Relaxed structures from a DFT study of the etch step (*Ge)(*GeH)(*Si)SiH + HCl(g) → (*Ge)(*Si)SiHCl + *GeH2 (HCl breaking the Si-Ge dimer bond) on Si0.5Ge0.5(100)-(2×1), with one H on each dimer atom

They can include metastable forms and reference structures, such as a clean host or a free molecule. Learned potentials proposed many of the starting structures, and made any amorphous part.

A slab (ClGe28H25Si28), relaxed in r2SCAN+rVV10 with the first 32 atoms held:
82
Lattice="11.0667 0 0 0 11.0667 0 0 0 25" pbc="T T F"
H 3.598 0.842 6.015
H 9.121 0.841 6.005
H 4.704 1.916 6.021
H 10.257 1.954 6.036
H 0.807 3.582 6.037
H 6.372 3.599 6.016
H 1.93 4.685 6.029
H 7.483 4.721 6.046
H 9.133 6.326 6.044
H 3.584 6.371 6
H 4.724 7.489 6.036
H 10.237 7.505 6.044
H 0.831 9.102 6.049
H 6.342 9.119 6.042
H 1.928 10.234 6.016
H 7.467 10.225 6.018
Ge 2.767 0 6.959
Ge 8.3 0 6.959
Si 0 2.767 6.959
Ge 5.533 2.767 6.959
Ge 2.767 5.533 6.959
Si 8.3 5.533 6.959
Si 0 8.3 6.959
Si 5.533 8.3 6.959
Si 1.383 1.383 8.343
Ge 6.917 1.383 8.343
Si 4.15 4.15 8.343
Ge 9.683 4.15 8.343
Si 1.383 6.917 8.343
Si 6.917 6.917 8.343
Ge 4.15 9.683 8.343
Ge 9.683 9.683 8.343
Si 2.726 2.807 9.675
Si 0.051 5.512 9.702
Ge 5.533 5.533 9.721
Ge 2.754 8.277 9.741
Si 8.258 8.304 9.687
Si 5.55 11.048 9.715
Ge 11.063 0.046 9.76
Ge 8.331 2.741 9.787
Ge 4.119 1.384 10.986
Ge 9.666 6.902 10.982
Si 1.369 4.127 11.134
Si 6.932 4.162 11.062
Si 1.396 9.701 11.053
Si 9.713 1.398 11.23
Ge 4.164 6.919 11.222
Ge 6.907 9.668 11.17
Ge 5.536 2.772 12.372
Si 8.282 5.544 12.352
Ge 11.053 8.325 12.36
Si 2.768 11.055 12.352
Si 0.037 2.764 12.576
Ge 2.73 5.492 12.616
Si 5.535 8.309 12.64
Ge 8.338 11.059 12.64
Si 1.459 1.286 13.815
Ge 9.635 4.24 13.843
Si 6.996 6.846 13.838
Si 4.081 9.781 13.837
Ge 6.825 1.434 13.945
Ge 1.286 6.989 13.925
Si 9.783 9.608 13.911
Ge 4.219 4.069 13.954
Si 4.987 0.456 15.125
Si 6.077 5.071 15.089
Si 10.526 6.049 15.131
Ge 8.803 7.782 15.121
Ge 2.266 8.878 15.121
Si 0.511 10.593 15.069
Ge 3.247 2.173 15.154
Ge 7.791 3.32 15.158
H 5.335 0.021 16.508
H 5.741 5.504 16.488
H 10.864 5.648 16.528
H 8.373 8.15 16.55
H 0.167 11.007 16.462
H 2.79 2.518 16.576
H 8.211 3.003 16.6
H 2.663 8.537 16.566
H 5.602 4.021 17.731
Cl 5.466 2.9 18.349

A slab (ClGe28H25Si28), relaxed in r2SCAN+rVV10 with the first 32 atoms held:
82
Lattice="11.0667 0 0 0 11.0667 0 0 0 25" pbc="T T F"
H 3.598 0.842 6.015
H 9.121 0.841 6.005
H 4.704 1.916 6.021
H 10.257 1.954 6.036
H 0.807 3.582 6.037
H 6.372 3.599 6.016
H 1.93 4.685 6.029
H 7.483 4.721 6.046
H 9.133 6.326 6.044
H 3.584 6.371 6
H 4.724 7.489 6.036
H 10.237 7.505 6.044
H 0.831 9.102 6.049
H 6.342 9.119 6.042
H 1.928 10.234 6.016
H 7.467 10.225 6.018
Ge 2.767 0 6.959
Ge 8.3 0 6.959
Si 0 2.767 6.959
Ge 5.533 2.767 6.959
Ge 2.767 5.533 6.959
Si 8.3 5.533 6.959
Si 0 8.3 6.959
Si 5.533 8.3 6.959
Si 1.383 1.383 8.343
Ge 6.917 1.383 8.343
Si 4.15 4.15 8.343
Ge 9.683 4.15 8.343
Si 1.383 6.917 8.343
Si 6.917 6.917 8.343
Ge 4.15 9.683 8.343
Ge 9.683 9.683 8.343
Si 2.745 2.8 9.674
Si 0.032 5.519 9.704
Ge 5.529 5.538 9.723
Ge 2.752 8.28 9.741
Si 8.266 8.281 9.687
Si 5.542 11.066 9.713
Ge 11.064 0.047 9.759
Ge 8.336 2.738 9.789
Ge 4.148 1.413 11.032
Ge 9.639 6.872 11.035
Si 1.368 4.126 11.09
Si 6.935 4.166 11.056
Si 1.396 9.706 11.054
Ge 6.907 9.665 11.116
Si 9.717 1.395 11.233
Ge 4.157 6.923 11.225
Si 2.771 0 12.356
Ge 5.588 2.817 12.435
Si 8.237 5.498 12.428
Ge 11.05 8.323 12.36
Si 0.065 2.778 12.547
Ge 2.699 5.478 12.582
Si 5.546 8.344 12.602
Ge 8.325 11.022 12.595
Si 1.461 1.296 13.817
Si 6.968 6.894 13.848
Si 4.081 9.783 13.829
Ge 6.862 1.389 13.938
Ge 9.671 4.205 13.861
Ge 1.282 6.983 13.917
Si 9.775 9.607 13.902
Ge 4.185 4.092 13.953
Si 4.997 0.455 15.116
Si 10.525 6.048 15.138
Ge 8.802 7.789 15.134
Ge 2.259 8.88 15.105
Si 0.507 10.594 15.057
Ge 3.256 2.177 15.159
Si 5.347 5.798 15.161
Ge 8.459 2.636 15.269
H 4.311 6.834 15.438
H 9.5 1.612 15.749
H 5.34 0.035 16.506
H 7.865 3.296 16.509
H 10.87 5.663 16.537
H 0.179 10.987 16.459
H 2.828 2.515 16.594
H 8.387 8.167 16.562
H 2.652 8.545 16.552
Cl 6.002 5.234 17.046

A slab (ClGe28H25Si28), relaxed in r2SCAN+rVV10 with the first 32 atoms held:
82
Lattice="11.0667 0 0 0 11.0667 0 0 0 25" pbc="T T F"
H 3.598 0.842 6.015
H 9.121 0.841 6.005
H 4.704 1.916 6.021
H 10.257 1.954 6.036
H 0.807 3.582 6.037
H 6.372 3.599 6.016
H 1.93 4.685 6.029
H 7.483 4.721 6.046
H 9.133 6.326 6.044
H 3.584 6.371 6
H 4.724 7.489 6.036
H 10.237 7.505 6.044
H 0.831 9.102 6.049
H 6.342 9.119 6.042
H 1.928 10.234 6.016
H 7.467 10.225 6.018
Ge 2.767 0 6.959
Ge 8.3 0 6.959
Si 0 2.767 6.959
Ge 5.533 2.767 6.959
Ge 2.767 5.533 6.959
Si 8.3 5.533 6.959
Si 0 8.3 6.959
Si 5.533 8.3 6.959
Si 1.383 1.383 8.343
Ge 6.917 1.383 8.343
Si 4.15 4.15 8.343
Ge 9.683 4.15 8.343
Si 1.383 6.917 8.343
Si 6.917 6.917 8.343
Ge 4.15 9.683 8.343
Ge 9.683 9.683 8.343
Si 2.726 2.807 9.674
Si 0.051 5.512 9.702
Ge 5.533 5.533 9.722
Ge 2.754 8.277 9.741
Si 8.258 8.304 9.687
Si 5.55 11.048 9.715
Ge 11.064 0.046 9.76
Ge 8.331 2.741 9.787
Ge 4.119 1.385 10.986
Ge 9.667 6.902 10.982
Si 1.37 4.128 11.135
Si 6.932 4.161 11.062
Si 1.395 9.701 11.053
Si 9.713 1.398 11.23
Ge 4.163 6.918 11.222
Ge 6.906 9.668 11.169
Ge 5.533 2.776 12.372
Si 8.28 5.546 12.351
Ge 11.053 8.325 12.36
Si 2.768 11.056 12.352
Si 0.04 2.761 12.577
Ge 2.732 5.49 12.618
Si 5.537 8.307 12.64
Ge 8.34 11.058 12.639
Si 1.462 1.286 13.819
Ge 9.644 4.247 13.841
Si 6.992 6.84 13.839
Si 4.081 9.778 13.834
Ge 6.821 1.43 13.94
Ge 1.288 6.989 13.924
Si 9.783 9.607 13.912
Ge 4.223 4.073 13.959
Si 4.987 0.451 15.123
Ge 7.779 3.335 15.132
Si 6.063 5.087 15.113
Si 10.527 6.055 15.134
Ge 8.798 7.783 15.12
Ge 2.267 8.877 15.121
Si 0.512 10.592 15.069
Ge 3.252 2.174 15.157
H 5.341 0.014 16.503
H 5.739 5.506 16.507
H 10.866 5.649 16.528
H 8.371 8.151 16.548
H 0.169 11.004 16.462
H 2.8 2.514 16.583
H 8.211 3.005 16.585
H 2.667 8.535 16.565
H 6.739 2.886 17.784
Cl 5.575 2.756 18.322

A slab (ClGe28H25Si28), relaxed in r2SCAN+rVV10 with the first 32 atoms held:
82
Lattice="11.0667 0 0 0 11.0667 0 0 0 25" pbc="T T F"
H 3.598 0.842 6.015
H 9.121 0.841 6.005
H 4.704 1.916 6.021
H 10.257 1.954 6.036
H 0.807 3.582 6.037
H 6.372 3.599 6.016
H 1.93 4.685 6.029
H 7.483 4.721 6.046
H 9.133 6.326 6.044
H 3.584 6.371 6
H 4.724 7.489 6.036
H 10.237 7.505 6.044
H 0.831 9.102 6.049
H 6.342 9.119 6.042
H 1.928 10.234 6.016
H 7.467 10.225 6.018
Ge 2.767 0 6.959
Ge 8.3 0 6.959
Si 0 2.767 6.959
Ge 5.533 2.767 6.959
Ge 2.767 5.533 6.959
Si 8.3 5.533 6.959
Si 0 8.3 6.959
Si 5.533 8.3 6.959
Si 1.383 1.383 8.343
Ge 6.917 1.383 8.343
Si 4.15 4.15 8.343
Ge 9.683 4.15 8.343
Si 1.383 6.917 8.343
Si 6.917 6.917 8.343
Ge 4.15 9.683 8.343
Ge 9.683 9.683 8.343
Si 2.724 2.807 9.674
Si 0.049 5.512 9.703
Ge 5.534 5.534 9.721
Ge 2.755 8.278 9.741
Si 8.258 8.302 9.688
Si 5.55 11.046 9.714
Ge 11.065 0.047 9.76
Ge 8.333 2.741 9.787
Ge 4.117 1.382 10.982
Ge 9.664 6.9 10.987
Si 1.366 4.128 11.135
Si 6.936 4.165 11.061
Si 1.396 9.702 11.054
Si 9.715 1.399 11.23
Ge 4.165 6.92 11.222
Ge 6.906 9.665 11.17
Ge 5.533 2.775 12.358
Si 8.279 5.547 12.363
Ge 11.053 8.326 12.358
Si 2.768 11.056 12.356
Si 0.037 2.764 12.582
Ge 2.728 5.493 12.612
Si 5.539 8.305 12.646
Ge 8.344 11.055 12.633
Si 1.459 1.286 13.823
Si 4.079 9.775 13.839
Ge 6.82 1.427 13.922
Ge 4.224 4.074 13.94
Ge 9.639 4.245 13.856
Si 6.993 6.842 13.855
Ge 1.284 6.987 13.921
Si 9.782 9.604 13.911
Si 4.989 0.457 15.113
Ge 3.257 2.18 15.144
Ge 7.765 3.323 15.133
Si 6.054 5.079 15.113
Si 10.531 6.056 15.143
Ge 8.802 7.786 15.134
Ge 2.263 8.874 15.123
Si 0.509 10.59 15.071
H 5.349 0.047 16.502
H 5.705 5.471 16.508
H 10.895 5.654 16.531
H 0.164 11.002 16.463
H 2.832 2.527 16.58
H 8.169 2.958 16.583
H 8.38 8.176 16.555
H 2.661 8.531 16.567
H 8.238 4.394 17.802
Cl 8.315 5.447 18.542
